Relaxed structures from a DFT study of CH2C(CH)OH adsorbed on Ru(10-15)

They can include metastable forms and reference structures, such as a clean host or a free molecule. Learned potentials proposed many of the starting structures, and made any amorphous part.

A slab (C3H4ORu80), relaxed in rev-vdW-DF2 with the first 40 atoms held:
88
Lattice="12.5651 0 0 -1.1695 10.7792 0 0 0 22.5" pbc="T T F"
Ru 6.883 0.747 6
Ru 6.591 3.442 6
Ru 6.299 6.136 6
Ru 6.006 8.831 6
Ru 0.308 0.034 6.134
Ru 0.016 2.728 6.134
Ru -0.276 5.423 6.134
Ru -0.569 8.118 6.134
Ru 4.544 1.856 6.804
Ru 4.252 4.551 6.804
Ru 3.96 7.246 6.804
Ru 3.667 9.941 6.804
Ru 10.535 1.143 6.937
Ru 10.242 3.838 6.937
Ru 9.95 6.533 6.937
Ru 9.657 9.227 6.937
Ru 2.498 0.271 7.607
Ru 2.205 2.966 7.607
Ru 1.913 5.661 7.607
Ru 1.621 8.355 7.607
Ru 8.196 2.252 7.741
Ru 7.903 4.947 7.741
Ru 7.611 7.642 7.741
Ru 7.318 10.337 7.741
Ru 0.159 1.381 8.411
Ru -0.134 4.075 8.411
Ru -0.426 6.77 8.411
Ru -0.718 9.465 8.411
Ru 6.149 0.667 8.544
Ru 5.857 3.362 8.544
Ru 5.564 6.057 8.544
Ru 5.272 8.752 8.544
Ru 10.385 2.49 9.214
Ru 10.092 5.185 9.214
Ru 9.8 7.88 9.214
Ru 9.508 10.574 9.214
Ru 3.81 1.777 9.348
Ru 3.518 4.471 9.348
Ru 3.225 7.166 9.348
Ru 2.933 9.861 9.348
Ru 8.344 0.906 10.009
Ru 8.056 3.6 10.019
Ru 7.762 6.3 10.01
Ru 7.469 8.99 10.013
Ru 1.764 0.19 10.113
Ru 1.473 2.889 10.115
Ru 1.178 5.583 10.106
Ru 0.888 8.279 10.111
Ru 5.994 2.02 10.796
Ru 5.707 4.711 10.793
Ru 5.419 7.398 10.789
Ru 5.123 10.104 10.788
Ru 11.971 1.297 10.934
Ru 11.674 3.995 10.931
Ru 11.382 6.691 10.935
Ru 11.09 9.384 10.935
Ru 3.922 0.434 11.629
Ru 3.645 3.126 11.612
Ru 9.619 2.409 11.745
Ru 9.33 5.109 11.748
Ru 3.335 5.806 11.66
Ru 9.046 7.8 11.741
Ru 3.046 8.517 11.654
Ru 8.75 10.496 11.741
Ru 1.578 1.534 12.324
Ru 1.28 4.238 12.317
Ru 0.99 6.929 12.323
Ru 0.698 9.615 12.323
Ru 7.57 0.801 12.472
Ru 7.289 3.516 12.458
Ru 6.962 6.192 12.478
Ru 6.659 8.905 12.468
Ru 11.877 2.659 13.077
Ru 11.596 5.348 13.078
Ru 11.309 8.046 13.08
Ru 11.007 10.737 13.08
Ru 4.73 7.329 13.221
Ru 4.44 10.019 13.23
Ru 5.342 1.879 13.326
Ru 4.989 4.738 13.304
H 2.575 3.246 14.612
C 5.066 3.388 14.815
O 2.813 2.39 15.045
C 4.166 2.306 15.139
C 4.732 1.009 15.32
H 4.029 0.174 15.426
H 5.96 3.495 15.451
H 5.661 0.931 15.889

A slab (C3H4ORu80), relaxed in rev-vdW-DF2 with the first 40 atoms held:
88
Lattice="12.5651 0 0 -1.1695 10.7792 0 0 0 22.5" pbc="T T F"
Ru 6.883 0.747 6
Ru 6.591 3.442 6
Ru 6.299 6.136 6
Ru 6.006 8.831 6
Ru 0.308 0.034 6.134
Ru 0.016 2.728 6.134
Ru -0.276 5.423 6.134
Ru -0.569 8.118 6.134
Ru 4.544 1.856 6.804
Ru 4.252 4.551 6.804
Ru 3.96 7.246 6.804
Ru 3.667 9.941 6.804
Ru 10.535 1.143 6.937
Ru 10.242 3.838 6.937
Ru 9.95 6.533 6.937
Ru 9.657 9.227 6.937
Ru 2.498 0.271 7.607
Ru 2.205 2.966 7.607
Ru 1.913 5.661 7.607
Ru 1.621 8.355 7.607
Ru 8.196 2.252 7.741
Ru 7.903 4.947 7.741
Ru 7.611 7.642 7.741
Ru 7.318 10.337 7.741
Ru 0.159 1.381 8.411
Ru -0.134 4.075 8.411
Ru -0.426 6.77 8.411
Ru -0.718 9.465 8.411
Ru 6.149 0.667 8.544
Ru 5.857 3.362 8.544
Ru 5.564 6.057 8.544
Ru 5.272 8.752 8.544
Ru 10.385 2.49 9.214
Ru 10.092 5.185 9.214
Ru 9.8 7.88 9.214
Ru 9.508 10.574 9.214
Ru 3.81 1.777 9.348
Ru 3.518 4.471 9.348
Ru 3.225 7.166 9.348
Ru 2.933 9.861 9.348
Ru 8.345 0.91 10.007
Ru 8.062 3.606 10.016
Ru 7.752 6.296 10.018
Ru 7.459 8.994 10.006
Ru 1.775 0.183 10.117
Ru 1.475 2.883 10.108
Ru 1.184 5.58 10.114
Ru 0.888 8.272 10.111
Ru 6.006 2.007 10.812
Ru 5.711 4.72 10.801
Ru 5.39 7.415 10.771
Ru 5.128 10.105 10.794
Ru 11.972 1.292 10.935
Ru 11.096 9.371 10.948
Ru 11.678 4.005 10.956
Ru 11.386 6.681 10.955
Ru 3.934 0.435 11.646
Ru 3.641 3.115 11.641
Ru 3.35 5.821 11.636
Ru 9.652 2.388 11.723
Ru 9.053 7.836 11.673
Ru 3.051 8.512 11.654
Ru 8.747 10.495 11.738
Ru 9.335 5.109 11.795
Ru 1.585 1.529 12.319
Ru 1.306 4.222 12.328
Ru 1 6.922 12.337
Ru 0.684 9.593 12.332
Ru 7.562 0.803 12.473
Ru 7.262 3.51 12.496
Ru 6.676 8.895 12.467
Ru 6.986 6.197 12.561
Ru 11.922 2.626 13.089
Ru 11.704 5.32 13.139
Ru 11.306 8.038 13.132
Ru 11.015 10.748 13.091
Ru 5.311 1.935 13.241
Ru 4.971 4.625 13.239
Ru 4.743 7.323 13.225
Ru 4.445 10.025 13.228
C 8.36 5.222 13.746
H 8.105 4.226 14.247
H 8.772 7.534 14.174
C 9.534 5.762 14.375
O 9.615 7.143 14.559
C 10.609 5.028 14.972
H 10.398 3.97 15.165
H 11.163 5.536 15.77

A slab (C3H4ORu80), relaxed in rev-vdW-DF2 with the first 40 atoms held:
88
Lattice="12.5651 0 0 -1.1695 10.7792 0 0 0 22.5" pbc="T T F"
Ru 6.883 0.747 6
Ru 6.591 3.442 6
Ru 6.299 6.136 6
Ru 6.006 8.831 6
Ru 0.308 0.034 6.134
Ru 0.016 2.728 6.134
Ru -0.276 5.423 6.134
Ru -0.569 8.118 6.134
Ru 4.544 1.856 6.804
Ru 4.252 4.551 6.804
Ru 3.96 7.246 6.804
Ru 3.667 9.941 6.804
Ru 10.535 1.143 6.937
Ru 10.242 3.838 6.937
Ru 9.95 6.533 6.937
Ru 9.657 9.227 6.937
Ru 2.498 0.271 7.607
Ru 2.205 2.966 7.607
Ru 1.913 5.661 7.607
Ru 1.621 8.355 7.607
Ru 8.196 2.252 7.741
Ru 7.903 4.947 7.741
Ru 7.611 7.642 7.741
Ru 7.318 10.337 7.741
Ru 0.159 1.381 8.411
Ru -0.134 4.075 8.411
Ru -0.426 6.77 8.411
Ru -0.718 9.465 8.411
Ru 6.149 0.667 8.544
Ru 5.857 3.362 8.544
Ru 5.564 6.057 8.544
Ru 5.272 8.752 8.544
Ru 10.385 2.49 9.214
Ru 10.092 5.185 9.214
Ru 9.8 7.88 9.214
Ru 9.508 10.574 9.214
Ru 3.81 1.777 9.348
Ru 3.518 4.471 9.348
Ru 3.225 7.166 9.348
Ru 2.933 9.861 9.348
Ru 8.352 0.912 10.019
Ru 8.05 3.607 9.988
Ru 7.774 6.285 10.016
Ru 7.471 8.989 10.008
Ru 1.767 0.19 10.117
Ru 1.474 2.882 10.11
Ru 1.186 5.587 10.104
Ru 0.889 8.279 10.111
Ru 5.991 2.008 10.797
Ru 5.699 4.713 10.796
Ru 5.414 7.412 10.794
Ru 5.122 10.091 10.79
Ru 11.962 1.312 10.939
Ru 11.382 6.685 10.948
Ru 11.087 9.383 10.934
Ru 11.703 3.992 10.953
Ru 3.929 0.422 11.643
Ru 3.632 3.116 11.635
Ru 3.352 5.821 11.645
Ru 3.053 8.513 11.638
Ru 9.043 7.793 11.738
Ru 8.744 10.488 11.745
Ru 9.637 2.385 11.776
Ru 9.359 5.118 11.834
Ru 1.579 1.535 12.335
Ru 1.346 4.242 12.31
Ru 1.007 6.922 12.32
Ru 0.691 9.625 12.321
Ru 7.522 0.783 12.472
Ru 7.207 3.494 12.519
Ru 6.934 6.242 12.471
Ru 6.678 8.907 12.472
Ru 11.98 2.709 13.132
Ru 11.704 5.373 13.114
Ru 11.313 8.055 13.085
Ru 11.007 10.726 13.08
Ru 5.284 1.916 13.235
Ru 4.994 4.646 13.232
Ru 4.727 7.329 13.233
Ru 4.435 10.018 13.232
C 9.109 3.744 13.381
H 8.053 3.878 14.032
C 9.983 3.185 14.406
H 8.859 1.66 14.707
C 11.184 3.86 14.816
H 11.059 4.991 14.953
O 9.541 2.177 15.204
H 11.696 3.462 15.701

A slab (C3H4ORu80), relaxed in rev-vdW-DF2 with the first 40 atoms held:
88
Lattice="12.5651 0 0 -1.1695 10.7792 0 0 0 22.5" pbc="T T F"
Ru 6.883 0.747 6
Ru 6.591 3.442 6
Ru 6.299 6.136 6
Ru 6.006 8.831 6
Ru 0.308 0.034 6.134
Ru 0.016 2.728 6.134
Ru -0.276 5.423 6.134
Ru -0.569 8.118 6.134
Ru 4.544 1.856 6.804
Ru 4.252 4.551 6.804
Ru 3.96 7.246 6.804
Ru 3.667 9.941 6.804
Ru 10.535 1.143 6.937
Ru 10.242 3.838 6.937
Ru 9.95 6.533 6.937
Ru 9.657 9.227 6.937
Ru 2.498 0.271 7.607
Ru 2.205 2.966 7.607
Ru 1.913 5.661 7.607
Ru 1.621 8.355 7.607
Ru 8.196 2.252 7.741
Ru 7.903 4.947 7.741
Ru 7.611 7.642 7.741
Ru 7.318 10.337 7.741
Ru 0.159 1.381 8.411
Ru -0.134 4.075 8.411
Ru -0.426 6.77 8.411
Ru -0.718 9.465 8.411
Ru 6.149 0.667 8.544
Ru 5.857 3.362 8.544
Ru 5.564 6.057 8.544
Ru 5.272 8.752 8.544
Ru 10.385 2.49 9.214
Ru 10.092 5.185 9.214
Ru 9.8 7.88 9.214
Ru 9.508 10.574 9.214
Ru 3.81 1.777 9.348
Ru 3.518 4.471 9.348
Ru 3.225 7.166 9.348
Ru 2.933 9.861 9.348
Ru 8.341 0.907 9.988
Ru 8.057 3.597 10.009
Ru 7.766 6.295 10.007
Ru 7.47 8.994 10.012
Ru 1.766 0.193 10.115
Ru 1.478 2.883 10.111
Ru 1.182 5.582 10.113
Ru 0.892 8.271 10.114
Ru 5.995 2.014 10.803
Ru 5.704 4.715 10.796
Ru 5.416 7.397 10.796
Ru 5.121 10.1 10.804
Ru 12.003 1.311 10.934
Ru 11.683 3.986 10.942
Ru 11.381 6.686 10.938
Ru 11.094 9.403 10.949
Ru 3.922 0.424 11.64
Ru 3.641 3.122 11.645
Ru 3.345 5.817 11.638
Ru 3.058 8.508 11.643
Ru 9.336 5.095 11.737
Ru 9.042 7.8 11.738
Ru 9.644 2.441 11.781
Ru 8.764 10.458 11.771
Ru 1.591 1.537 12.341
Ru 1.294 4.224 12.326
Ru 0.989 6.926 12.325
Ru 0.725 9.605 12.328
Ru 7.532 0.816 12.517
Ru 7.226 3.546 12.474
Ru 6.974 6.212 12.47
Ru 6.65 8.869 12.476
Ru 11.943 2.692 13.112
Ru 11.611 5.363 13.084
Ru 11.317 8.036 13.087
Ru 11.066 10.699 13.142
Ru 5.294 1.949 13.235
Ru 5.019 4.636 13.233
Ru 4.729 7.327 13.234
Ru 4.415 10.009 13.235
C 9.532 1.029 13.336
H 8.515 1.035 14.023
C 10.611 0.946 14.328
H 9.259 9.649 14.928
C 9.922 10.52 14.942
O 10.88 2.204 14.995
H 11.476 2.033 15.753
H 10.533 10.617 15.849

A slab (C3H4ORu80), relaxed in rev-vdW-DF2 with the first 40 atoms held:
88
Lattice="12.5651 0 0 -1.1695 10.7792 0 0 0 22.5" pbc="T T F"
Ru 6.883 0.747 6
Ru 6.591 3.442 6
Ru 6.299 6.136 6
Ru 6.006 8.831 6
Ru 0.308 0.034 6.134
Ru 0.016 2.728 6.134
Ru -0.276 5.423 6.134
Ru -0.569 8.118 6.134
Ru 4.544 1.856 6.804
Ru 4.252 4.551 6.804
Ru 3.96 7.246 6.804
Ru 3.667 9.941 6.804
Ru 10.535 1.143 6.937
Ru 10.242 3.838 6.937
Ru 9.95 6.533 6.937
Ru 9.657 9.227 6.937
Ru 2.498 0.271 7.607
Ru 2.205 2.966 7.607
Ru 1.913 5.661 7.607
Ru 1.621 8.355 7.607
Ru 8.196 2.252 7.741
Ru 7.903 4.947 7.741
Ru 7.611 7.642 7.741
Ru 7.318 10.337 7.741
Ru 0.159 1.381 8.411
Ru -0.134 4.075 8.411
Ru -0.426 6.77 8.411
Ru -0.718 9.465 8.411
Ru 6.149 0.667 8.544
Ru 5.857 3.362 8.544
Ru 5.564 6.057 8.544
Ru 5.272 8.752 8.544
Ru 10.385 2.49 9.214
Ru 10.092 5.185 9.214
Ru 9.8 7.88 9.214
Ru 9.508 10.574 9.214
Ru 3.81 1.777 9.348
Ru 3.518 4.471 9.348
Ru 3.225 7.166 9.348
Ru 2.933 9.861 9.348
Ru 8.347 0.904 10.008
Ru 8.052 3.606 10.003
Ru 7.765 6.293 10.011
Ru 7.47 8.991 10.008
Ru 1.768 0.193 10.117
Ru 1.473 2.889 10.127
Ru 1.182 5.58 10.124
Ru 0.895 8.275 10.114
Ru 6.004 2.014 10.793
Ru 5.712 4.709 10.795
Ru 5.418 7.405 10.796
Ru 5.128 10.101 10.793
Ru 11.97 1.298 10.932
Ru 11.676 3.994 10.938
Ru 11.37 6.708 10.905
Ru 11.085 9.38 10.941
Ru 3.924 0.423 11.647
Ru 3.637 3.117 11.646
Ru 3.342 5.819 11.646
Ru 3.049 8.506 11.643
Ru 9.623 2.397 11.731
Ru 9.345 5.112 11.738
Ru 9.046 7.795 11.738
Ru 8.753 10.492 11.733
Ru 1.603 1.504 12.32
Ru 1.315 4.231 12.337
Ru 0.993 6.941 12.309
Ru 0.686 9.614 12.325
Ru 7.55 0.821 12.47
Ru 7.26 3.511 12.47
Ru 6.966 6.21 12.471
Ru 6.671 8.904 12.471
Ru 11.895 2.626 13.139
Ru 11.587 5.353 13.129
Ru 11.299 8.021 13.086
Ru 11.009 10.725 13.083
Ru 5.325 1.942 13.228
Ru 5.03 4.636 13.228
Ru 4.737 7.328 13.231
Ru 4.441 10.023 13.227
C 0.084 4.244 14.504
H 1.127 4.541 14.758
H 10.012 3.318 14.924
C 10.851 2.635 15.06
C 12.154 3.17 15.305
H 10.606 1.686 15.542
H 1.313 2.742 16.041
O 0.381 2.486 16.182
